Relaxed crystal structures

AgAlP2S6 (P-31c), relaxed in r2SCAN+rVV10:
{"group": "P-31c", "cell": {"a": 6.02, "c": 12.936}, "sites": [["Ag", "2d", "2/3", "1/3", 0.25], ["Al", "2a", 0, 0, 0.25], ["P", "4f", "1/3", "2/3", 0.1651], ["S", "12i", 0.2937, 0.3214, 0.1249]]}

AgGaP2S6 (P21), relaxed in r2SCAN+rVV10:
{"group": "P2_1", "cell": {"a": 6.038, "b": 12.99, "c": 6.045, "beta": 119.91}, "sites": [["Ag", "2a", 0.8435, 0.25, 0.3399], ["Ga", "2a", 0.1745, 0.2469, 0.003], ["P", "2a", 0.5104, 0.1622, 0.6724], ["P", "2a", 0.5081, 0.3328, 0.6713], ["S", "2a", 0.4793, 0.1224, 0.3321], ["S", "2a", 0.8511, 0.1225, 0.9809], ["S", "2a", 0.2033, 0.1203, 0.7049], ["S", "2a", 0.8498, 0.3739, 0.707], ["S", "2a", 0.2023, 0.3734, 0.3307], ["S", "2a", 0.4716, 0.3733, 0.9768]]}

ZnNiP2S6 (P21), relaxed in r2SCAN+rVV10:
{"group": "P2_1", "cell": {"a": 5.876, "b": 12.809, "c": 5.876, "beta": 119.99}, "sites": [["Zn", "2a", 0.8348, 0.25, 0.3356], ["Ni", "2a", 0.1672, 0.2497, 0.0019], ["P", "2a", 0.5009, 0.165, 0.6696], ["P", "2a", 0.5009, 0.335, 0.6689], ["S", "2a", 0.4907, 0.128, 0.3276], ["S", "2a", 0.8427, 0.1279, 1.0007], ["S", "2a", 0.1694, 0.1276, 0.6792], ["S", "2a", 0.8427, 0.3719, 0.6793], ["S", "2a", 0.17, 0.3721, 0.3271], ["S", "2a", 0.4899, 0.3717, 1]]}

NiSnP2S6 (R3), relaxed in r2SCAN+rVV10:
{"group": "R3", "cell": {"a": 6.178, "c": 19.481}, "sites": [["Sn", "3a", 0, 0, 0.6743], ["Ni", "3a", 0, 0, 0.0087], ["P", "3a", 0, 0, 0.2846], ["P", "3a", 0, 0, 0.3979], ["S", "9b", 0.2779, 0.3233, 0.9239], ["S", "9b", 0.0434, 0.3259, 0.0924]]}

Sn2P2S6 (P-31m), no spin, relaxed in r2SCAN+rVV10:
{"group": "P-31m", "cell": {"a": 6.647, "c": 6.702}, "sites": [["Sn", "2c", "1/3", "2/3", 0], ["P", "2e", 0, 0, 0.1672], ["S", "6k", 0.2927, 0, 0.2563]]}

MgZnP2Se6 (P21), relaxed in r2SCAN+rVV10:
{"group": "P2_1", "cell": {"a": 6.329, "b": 13.514, "c": 6.335, "beta": 120}, "sites": [["Mg", "2a", 0.8355, 0.25, 0.3321], ["Zn", "2a", 0.1673, 0.25, -0.0025], ["P", "2a", 0.5019, 0.1676, 0.6654], ["P", "2a", 0.5015, 0.3321, 0.6654], ["Se", "2a", 0.4935, 0.1249, 0.3269], ["Se", "2a", 0.8402, 0.1245, 0.995], ["Se", "2a", 0.1721, 0.124, 0.6733], ["Se", "2a", 0.8399, 0.3755, 0.674], ["Se", "2a", 0.1722, 0.3756, 0.3277], ["Se", "2a", 0.4928, 0.3753, 0.9945]]}

NiCrP2S6 (P21), relaxed in r2SCAN+rVV10:
{"group": "P2_1", "cell": {"a": 5.867, "b": 12.699, "c": 5.899, "beta": 120.22}, "sites": [["Cr", "2a", 0.8407, 0.25, 0.3373], ["Ni", "2a", 0.1601, 0.2502, -0.0028], ["P", "2a", 0.5008, 0.1641, 0.6647], ["P", "2a", 0.5014, 0.3361, 0.6717], ["S", "2a", 0.4963, 0.1313, 0.3232], ["S", "2a", 0.8382, 0.1263, 0.9986], ["S", "2a", 0.1619, 0.1287, 0.6663], ["S", "2a", 0.8383, 0.3739, 0.6747], ["S", "2a", 0.1629, 0.3721, 0.3317], ["S", "2a", 0.4974, 0.3685, 1.0093]]}

ZnCrP2S6 (P21), relaxed in r2SCAN+rVV10:
{"group": "P2_1", "cell": {"a": 6.047, "b": 12.925, "c": 5.931, "beta": 120.68}, "sites": [["Cr", "2a", 0.8266, 0.25, 0.3171], ["Zn", "2a", 0.1692, 0.2502, 0.0054], ["P", "2a", 0.486, 0.1654, 0.6587], ["P", "2a", 0.5079, 0.335, 0.6585], ["S", "2a", 0.4768, 0.1208, 0.3293], ["S", "2a", 0.8151, 0.1263, 0.9969], ["S", "2a", 0.1543, 0.1328, 0.6599], ["S", "2a", 0.8415, 0.3671, 0.6599], ["S", "2a", 0.1876, 0.3803, 0.3305], ["S", "2a", 0.5175, 0.3737, 0.9971]]}

ZnCoP2S6 (P21), relaxed in r2SCAN+rVV10:
{"group": "P2_1", "cell": {"a": 5.92, "b": 12.77, "c": 5.919, "beta": 120}, "sites": [["Zn", "2a", 0.8346, 0.25, 0.3347], ["Co", "2a", 0.1664, 0.2493, 0.0007], ["P", "2a", 0.5003, 0.1644, 0.6685], ["P", "2a", 0.5004, 0.3353, 0.6681], ["S", "2a", 0.4963, 0.1275, 0.3318], ["S", "2a", 0.8367, 0.1271, 1.0003], ["S", "2a", 0.1679, 0.127, 0.6719], ["S", "2a", 0.8369, 0.3724, 0.6728], ["S", "2a", 0.1685, 0.3724, 0.3315], ["S", "2a", 0.4956, 0.372, 1.0002]]}

MgNiP2S6 (P21), relaxed in r2SCAN+rVV10:
{"group": "P2_1", "cell": {"a": 5.927, "b": 12.892, "c": 5.928, "beta": 119.98}, "sites": [["Mg", "2a", 0.8365, 0.25, 0.3362], ["Ni", "2a", 0.1689, 0.2497, 0.0021], ["P", "2a", 0.5029, 0.1655, 0.67], ["P", "2a", 0.5026, 0.3344, 0.6693], ["S", "2a", 0.4864, 0.1275, 0.3286], ["S", "2a", 0.844, 0.1274, 0.9941], ["S", "2a", 0.1784, 0.1268, 0.6859], ["S", "2a", 0.844, 0.3725, 0.6864], ["S", "2a", 0.1787, 0.3727, 0.3282], ["S", "2a", 0.4849, 0.3723, 0.9932]]}

ZnNiP2S6 (Cc), relaxed in r2SCAN+rVV10:
{"group": "Cc", "cell": {"a": 10.178, "b": 5.876, "c": 12.809, "beta": 90.04}, "sites": [["Zn", "4a", 0.1667, 0.6667, 0.25], ["Ni", "4a", 0.0006, 0.1674, 0.2497], ["P", "4a", 0.3338, 0.1679, 0.165], ["P", "4a", 0.3337, 0.1674, 0.335], ["S", "4a", 0.1631, 0.3279, 0.1274], ["S", "4a", 0.9997, 0.8433, 0.128], ["S", "4a", 0.8389, 0.331, 0.128], ["S", "4a", 0.1629, 0.0073, 0.372], ["S", "4a", 0.9992, 0.4908, 0.3721], ["S", "4a", 0.839, 0.0041, 0.3716]]}

ZnNiP2S6 (P2/m), relaxed in r2SCAN+rVV10:
{"group": "P2/m", "cell": {"a": 5.873, "b": 10.176, "c": 6.701, "beta": 106.95}, "sites": [["Ni", "2i", 0, 0.3337, 0], ["Zn", "2j", 0.5, 0.168, 0], ["P", "2m", 0.0561, 0, 0.1704], ["P", "2n", 0.5585, 0.5, 0.1694], ["S", "2m", 0.7493, 0, 0.2504], ["S", "2n", 0.2401, 0.5, 0.2367], ["S", "4o", 0.2444, 0.1701, 0.2437], ["S", "4o", 0.7555, 0.6665, 0.2441]]}

ZnNiP2S6 (P21/c), relaxed in r2SCAN+rVV10:
{"group": "P2_1/c", "cell": {"a": 5.957, "b": 10.357, "c": 13.246, "beta": 108.52}, "sites": [["Zn", "4e", 0.1202, 0.248, 0.067], ["Ni", "4e", 0.2581, 0.5837, 0.7467], ["P", "4e", 0.2055, 0.5806, 0.1633], ["P", "4e", 0.3187, 0.5777, 0.338], ["S", "4e", 0.0132, 0.5578, 0.379], ["S", "4e", 0.0308, 0.5714, 0.8751], ["S", "4e", 0.0111, 0.7528, 0.625], ["S", "4e", 0.4672, 0.7427, 0.882], ["S", "4e", 0.4858, 0.5817, 0.6259], ["S", "4e", 0.4967, 0.0706, 0.3727]]}

ZnNiP2S6 (C2), relaxed in r2SCAN+rVV10:
{"group": "C2", "cell": {"a": 5.876, "b": 10.178, "c": 6.698, "beta": 106.93}, "sites": [["Ni", "2a", 0, 0.3333, 0], ["Zn", "2a", 0, 0.6677, 0], ["P", "4c", 0.0571, 0.0003, 0.1699], ["S", "4c", 0.7447, 0.995, 0.2435], ["S", "4c", 0.2417, 0.1711, 0.2444], ["S", "4c", 0.2575, 0.8346, 0.2438]]}
